Relaxed point defects in LiGa5Cd10Cu4S20 (P2)

Each is one defect in a periodic cell, named by the atoms that it adds and removes. Nearby atoms may have rearranged, and its site needn't be the most stable one. Unless it was free, the lattice is the bulk crystal's, which may come from another functional.

In in place of one Cd atom (Cd39Cu16Ga20InLi4S80, charge +1), relaxed in r2SCAN:
160
Lattice="-11.1978 0 0.0013 5.5975 0 11.1231 0 28.1721 0" pbc="T T T"
Li 0 0.012 -0.001
Cd -2.804 2.837 0.001
Cd -5.599 6.038 0.001
Cd 0 6.039 0
Cd -8.399 9.172 0.002
Cd -2.799 9.171 0
Cd -5.599 12.335 0.001
Cd 0 12.336 0
Ga -8.394 15.09 0.001
Ga -5.599 17.57 0
Ga 0.001 17.554 -0.001
Cu -8.396 20.04 0.003
Cd -5.599 22.79 0
In 0 22.815 -0.001
Ga -2.808 25.697 0.036
Li -5.599 28.144 0
S -9.823 24.409 1.332
S -4.222 24.443 1.336
S -4.169 1.261 1.448
S -6.988 4.424 1.366
S -1.393 4.426 1.362
S -9.779 7.579 1.399
S -4.181 7.58 1.397
S -6.976 10.735 1.388
S -1.375 10.734 1.387
S -9.771 13.899 1.404
S -4.175 13.9 1.405
S -1.411 16.35 1.371
S -7.006 16.355 1.373
S -9.815 18.814 1.388
S -4.213 18.823 1.393
S -7.012 21.275 1.432
S -1.395 21.314 1.41
S -7.081 26.867 1.441
S -1.447 26.893 1.441
S -9.766 1.274 1.453
Ga -8.408 0.026 2.783
Ga -2.801 0.031 2.786
Cd -5.601 2.877 2.782
Cd -0.001 2.889 2.78
Cd -8.398 5.975 2.782
Cd -2.802 5.975 2.782
Cd -5.599 9.138 2.781
Cd -0.001 9.137 2.782
Cd -8.397 12.27 2.784
Cd -2.799 12.269 2.781
Cu -5.596 15.137 2.785
Cu 0.001 15.132 2.781
Cu -8.393 17.581 2.784
Cu -2.8 17.582 2.778
Ga -5.596 20.047 2.779
Ga 0.035 20.036 2.793
Cd -8.37 22.897 2.817
Cd -2.829 22.952 2.807
Cu -5.598 25.676 2.783
Cu -0.016 25.662 2.792
S -7.035 1.261 4.111
S -1.43 1.271 4.109
S -4.17 21.265 4.119
S 1.412 21.277 4.143
S -4.138 26.89 4.122
S 1.457 26.871 4.113
S -4.211 4.423 4.197
S 1.391 4.426 4.2
S -7.018 7.579 4.165
S -1.419 7.578 4.165
S -4.223 10.734 4.175
S 1.376 10.734 4.174
S -7.023 13.902 4.161
S -1.425 13.9 4.159
S -4.187 16.36 4.195
S 1.41 16.355 4.188
S -6.971 18.817 4.165
S -1.379 18.827 4.15
S -6.981 24.445 4.222
S -1.383 24.437 4.234
Cd -5.588 22.791 5.542
Cd -2.8 2.837 5.562
Cd 2.799 2.834 5.561
Cd -5.599 6.038 5.561
Cd -0.001 6.038 5.563
Cd -2.8 9.171 5.562
Cd 2.799 9.171 5.562
Cd -5.6 12.336 5.563
Cd 0 12.336 5.562
Ga -2.8 15.092 5.562
Ga 2.799 15.094 5.562
Ga -5.599 17.57 5.567
Ga 0.001 17.57 5.557
Cu -2.8 20.029 5.561
Cu 2.799 20.024 5.56
Cd -0.01 22.791 5.579
Ga -2.8 25.688 5.561
Ga 2.799 25.674 5.56
Li -5.601 28.162 5.566
Li 0.002 28.162 5.556
S -6.992 4.426 6.924
S -1.39 4.423 6.927
S -1.377 10.734 6.949
S -7.01 16.356 6.936
S -1.413 16.36 6.929
S -4.216 24.438 6.888
S 1.381 24.445 6.901
S -4.17 1.271 7.014
S 1.435 1.261 7.013
S -4.181 7.578 6.959
S 1.417 7.579 6.959
S -6.976 10.734 6.95
S -4.174 13.9 6.965
S 1.423 13.902 6.964
S -4.22 18.827 6.972
S 1.373 18.817 6.958
S -7.011 21.276 6.978
S -1.428 21.266 7.003
S -7.057 26.872 7.009
S -1.461 26.89 7
Ga -2.799 0.031 8.337
Ga 2.808 0.026 8.34
Cd -5.599 2.889 8.343
Cd 0 2.877 8.342
Cd -2.799 5.975 8.342
Cd 2.797 5.975 8.342
Cd -5.6 9.137 8.343
Cd -0.001 9.138 8.343
Cd -2.801 12.269 8.343
Cd 2.797 12.27 8.34
Cu -5.601 15.132 8.342
Cu -0.004 15.137 8.339
Cu -2.799 17.582 8.347
Cu 2.797 17.584 8.344
Ga -5.634 20.036 8.329
Ga -0.004 20.047 8.344
Cd 2.773 22.899 8.304
Cd -2.769 22.953 8.313
Cu -5.585 25.662 8.327
Cu -0.002 25.676 8.339
S -1.431 1.261 9.675
S 4.166 1.274 9.67
S -1.42 7.58 9.727
S 4.179 7.579 9.725
S -4.225 10.734 9.737
S 1.375 10.734 9.736
S -1.424 13.9 9.719
S 4.171 13.899 9.72
S -1.386 18.824 9.731
S 4.217 18.816 9.735
S -4.204 21.316 9.711
S 1.413 21.277 9.689
S -4.152 26.893 9.681
S 1.481 26.868 9.682
S -4.207 4.426 9.762
S 1.387 4.424 9.758
S -4.188 16.35 9.752
S 1.407 16.355 9.751
S -1.377 24.443 9.787
S 4.224 24.41 9.79
Cd -2.796 2.836 11.122
Ga 2.795 15.09 11.122
Cu 2.784 20.042 11.114
Ga -2.792 25.696 11.086

In in place of one Cd atom (Cd39Cu16Ga20InLi4S80, charge -1), loosely relaxed in r2SCAN:
160
Lattice="-11.1978 0 0.0013 5.5975 0 11.1231 0 28.1721 0" pbc="T T T"
Cd -5.633 6.009 0.04
Cd -11.187 22.79 0.007
Ga -2.799 25.625 0.023
Li 0.015 28.141 0.031
Cd -0.016 6.1 0.054
S -9.744 7.678 1.32
S -9.818 24.447 1.338
S -9.717 1.268 1.423
S -4.191 1.26 1.409
S -1.383 4.429 1.372
S -7.051 4.482 1.438
S -4.149 7.575 1.377
S -6.937 10.781 1.386
S -1.386 10.755 1.368
S -9.764 13.902 1.394
S -4.164 13.917 1.39
S -7.003 16.357 1.363
S -1.4 16.362 1.365
S -9.816 18.819 1.397
S -4.221 18.823 1.395
S -7.021 21.272 1.432
S -1.415 21.268 1.431
S -4.22 24.397 1.355
S -7.053 26.878 1.428
S -1.484 26.86 1.443
Cd -0.023 2.802 2.725
Cd -5.585 2.912 2.728
Cd 0.015 9.137 2.735
Ga -8.381 0.023 2.78
Cd -2.794 5.967 2.796
Cd -5.55 9.155 2.757
Cd -8.393 12.273 2.78
Cd -2.787 12.294 2.771
Cu -5.597 15.139 2.775
Cu 0.01 15.139 2.77
Cu -8.393 17.587 2.774
Cu -2.797 17.592 2.77
Ga -5.598 20.071 2.78
Ga 0.002 20.063 2.779
Cd -8.409 22.93 2.777
Cd -2.787 22.917 2.8
Cu -5.631 25.633 2.767
Cu 0.007 25.685 2.792
Ga -2.881 28.142 2.764
In -8.826 5.816 3.12
S -6.968 1.25 4.081
S -1.525 1.194 4.057
S -6.98 7.607 4.082
S -4.184 21.268 4.138
S 1.416 21.271 4.129
S -4.189 26.831 4.128
S 1.466 26.908 4.131
S -4.186 4.411 4.2
S -1.379 7.575 4.158
S 1.381 10.736 4.161
S -4.184 10.755 4.175
S -7.02 13.906 4.156
S -1.413 13.913 4.158
S -4.189 16.364 4.181
S 1.415 16.359 4.185
S -6.974 18.817 4.157
S -1.375 18.816 4.157
S -7.007 24.428 4.235
S -1.375 24.441 4.227
S 0.725 3.67 4.9
Cd -5.595 6.065 5.495
Cd -8.348 9.142 5.503
Cd 0.014 12.332 5.548
Ga -2.792 15.118 5.549
Li 0.006 0.07 5.561
Cd -8.311 2.724 5.599
Cd -2.685 2.871 5.573
Cd -0.02 5.957 5.571
Cd -2.775 9.154 5.554
Cd -5.589 12.334 5.551
Ga -8.391 15.108 5.556
Ga -5.595 17.587 5.557
Ga 0.005 17.586 5.555
Cu -8.395 20.032 5.557
Cu -2.795 20.03 5.562
Cd -5.599 22.805 5.562
Cd 0.006 22.802 5.562
Ga -2.798 25.677 5.561
Ga 2.797 25.69 5.574
Li -5.582 28.155 5.584
S -6.961 4.433 6.882
S -4.212 7.618 6.948
S 1.439 7.56 6.9
S -1.355 10.736 6.942
S -6.996 10.759 6.926
S -4.168 13.917 6.943
S -7.002 16.36 6.927
S -1.405 16.365 6.926
S -4.204 24.429 6.902
S 1.379 24.444 6.902
S -4.14 1.291 6.994
S 1.426 13.911 6.951
S -4.221 18.818 6.96
S 1.38 18.818 6.954
S -7.016 21.273 6.988
S -1.412 21.271 6.988
S -7.041 26.865 7.023
S -1.456 26.895 6.99
S 1.493 1.182 7.116
S -1.578 4.558 7.104
Cd 0 2.923 8.205
Ga -2.795 0.034 8.337
Cd -5.584 2.879 8.331
Cd 2.789 5.937 8.315
Cd 0.034 9.104 8.303
Cd -5.626 9.164 8.33
Cd -2.782 12.292 8.303
Cd 2.796 12.285 8.334
Cu -5.595 15.139 8.334
Cu 0.004 15.144 8.331
Cu -2.798 17.588 8.339
Cu 2.804 17.59 8.334
Ga -5.599 20.07 8.338
Ga 0.004 20.066 8.337
Cd -2.795 22.922 8.342
Cd 2.8 22.932 8.335
Cu -0.012 25.67 8.34
Cu -5.581 25.656 8.356
Ga 2.829 28.134 8.426
Cd -2.949 6.072 8.505
S -1.413 1.298 9.625
S 4.211 1.257 9.703
S 1.373 4.422 9.748
S 4.166 7.578 9.688
S 1.378 10.738 9.712
S -4.231 10.788 9.685
S -1.421 13.911 9.708
S 4.17 13.913 9.713
S -4.189 16.355 9.748
S 1.409 16.364 9.745
S -1.375 18.818 9.718
S 4.225 18.819 9.719
S -4.179 21.269 9.691
S 1.42 21.272 9.685
S 1.463 26.829 9.727
S -4.132 26.887 9.683
S -4.289 4.414 9.846
S -1.388 7.625 9.752
S -1.387 24.432 9.786
S 4.223 24.417 9.79
Cd 2.804 2.833 11.104
Cd -2.729 2.867 11.116
Cd 2.807 9.168 11.097
Cd -2.776 9.257 11.087
Cd -5.598 12.346 11.113
Cd 0.021 12.354 11.099
Ga -2.795 15.103 11.116
Ga 2.805 15.118 11.115
Ga -5.593 17.588 11.119
Ga 0.002 17.588 11.119
Cu -2.796 20.032 11.119
Cu 2.801 20.034 11.117
Cd -0.006 22.787 11.116
Ga -2.8 25.675 11.119
Li -0.022 28.166 11.086

In in place of one Cd atom (Cd39Cu16Ga20InLi4S80, atomic moments summing to 0.6 μB), relaxed in r2SCAN:
160
Lattice="-11.1978 0 0.0013 5.5975 0 11.1231 0 28.1721 0" pbc="T T T"
Cd -2.805 2.807 0.002
Cd -2.801 9.183 0.001
Cd -5.601 12.354 0.003
Ga -8.399 15.115 0
Ga -2.803 15.116 0.002
Ga -5.601 17.587 0.001
Ga -0.001 17.586 0.001
Cu -8.4 20.03 0.002
Cu -2.801 20.031 0
Cd -5.601 22.787 0.002
Cd -0.002 22.786 0.001
Ga -8.403 25.659 0.002
Ga -2.803 25.659 0.002
Li -5.604 28.145 0.003
Li -0.004 28.147 0.002
S -9.818 24.434 1.34
S -4.218 24.434 1.341
S -7.003 4.433 1.375
S -1.395 4.409 1.371
S -9.78 7.559 1.4
S -4.183 7.581 1.405
S -6.98 10.741 1.394
S -1.379 10.748 1.383
S -9.772 13.91 1.403
S -4.175 13.909 1.403
S -7.009 16.359 1.372
S -1.41 16.36 1.372
S -9.822 18.818 1.4
S -4.223 18.818 1.399
S -7.019 21.27 1.433
S -1.419 21.27 1.432
S -7.063 26.876 1.44
S -1.461 26.875 1.437
S -9.767 1.258 1.459
S -4.17 1.251 1.455
Cd -5.595 2.849 2.789
Cd -0.013 2.848 2.779
In -8.403 5.977 2.783
Cd -2.803 5.966 2.783
Cd -5.592 9.157 2.779
Cd -0.016 9.156 2.787
Cd -8.4 12.292 2.783
Cd -2.801 12.288 2.782
Cu -5.6 15.14 2.782
Cu -0.002 15.14 2.781
Cu -8.4 17.588 2.782
Cu -2.801 17.589 2.781
Ga -5.601 20.061 2.782
Ga -0.002 20.061 2.782
Cd -8.401 22.917 2.783
Cd -2.802 22.916 2.782
Cu -5.602 25.661 2.783
Cu -0.003 25.662 2.783
Ga -8.403 28.162 2.784
Ga -2.804 28.16 2.783
S -7.039 1.257 4.109
S -1.439 1.25 4.113
S -4.184 21.269 4.133
S 1.415 21.27 4.132
S -4.145 26.874 4.13
S 1.457 26.876 4.128
S -4.212 4.409 4.196
S 1.396 4.433 4.192
S -7.025 7.561 4.167
S -1.424 7.581 4.162
S -4.225 10.748 4.181
S 1.374 10.742 4.169
S -7.029 13.91 4.161
S -1.428 13.91 4.16
S -4.193 16.36 4.191
S 1.406 16.36 4.191
S -6.978 18.817 4.165
S -1.379 18.818 4.165
S -6.986 24.435 4.227
S -1.387 24.434 4.225
Cd -2.803 2.808 5.565
Cd 2.801 2.798 5.575
Cd -5.586 6.007 5.584
Cd -0.023 6.045 5.581
Cd -2.806 9.182 5.567
Cd 2.786 9.196 5.577
Cd -5.602 12.36 5.566
Cd -0.003 12.354 5.561
Ga -2.8 15.116 5.562
Ga 2.796 15.115 5.563
Ga -5.601 17.586 5.563
Ga -0.002 17.586 5.563
Cu -2.801 20.03 5.563
Cu 2.798 20.029 5.562
Cd -5.601 22.788 5.563
Cd -0.003 22.787 5.562
Ga -2.804 25.656 5.565
Ga 2.795 25.657 5.565
Li -5.602 28.146 5.565
Li -0.003 28.145 5.564
S -7 4.407 6.929
S -1.396 4.412 6.927
S -1.377 10.743 6.949
S -7.01 16.359 6.935
S -1.41 16.359 6.935
S -4.221 24.433 6.904
S 1.378 24.433 6.903
S -4.169 1.254 7.018
S 1.425 1.252 7.021
S -4.185 7.577 6.962
S 1.419 7.579 6.96
S -6.973 10.747 6.955
S -4.172 13.912 6.966
S 1.425 13.907 6.964
S -4.225 18.818 6.961
S 1.375 18.818 6.96
S -7.018 21.27 6.994
S -1.42 21.27 6.994
S -7.062 26.878 6.999
S -1.463 26.875 6.997
Cd -5.603 2.855 8.346
Cd -0.005 2.861 8.346
Cd -2.805 5.965 8.344
Cd 2.794 5.964 8.347
Cd -5.605 9.142 8.345
Cd -0.006 9.145 8.344
Cd -2.804 12.285 8.342
Cd 2.796 12.286 8.347
Cu -5.602 15.14 8.344
Cu -0.003 15.138 8.344
Cu -2.802 17.589 8.343
Cu 2.797 17.588 8.343
Ga -5.602 20.061 8.344
Ga -0.003 20.061 8.343
Cd -2.803 22.917 8.344
Cd 2.797 22.917 8.344
Cu -5.604 25.663 8.345
Cu -0.005 25.662 8.344
Ga -2.803 28.162 8.344
Ga 2.794 28.162 8.347
S -1.436 1.252 9.67
S 4.16 1.254 9.672
S -1.429 7.58 9.731
S 4.174 7.577 9.728
S -4.233 10.746 9.734
S 1.368 10.742 9.738
S -1.431 13.906 9.722
S 4.167 13.912 9.722
S -1.38 18.818 9.727
S 4.219 18.817 9.726
S -4.185 21.269 9.694
S 1.414 21.27 9.693
S -4.145 26.878 9.691
S 1.452 26.875 9.692
S -4.208 4.407 9.763
S 1.386 4.411 9.765
S -4.193 16.359 9.753
S 1.404 16.36 9.753
S -1.388 24.434 9.789
S 4.213 24.434 9.788
Cd -2.81 2.799 11.116
Cd 0.013 6.046 11.109
Cd 5.574 6.008 11.106
Cd -2.798 9.195 11.114
Cd 5.596 12.36 11.122
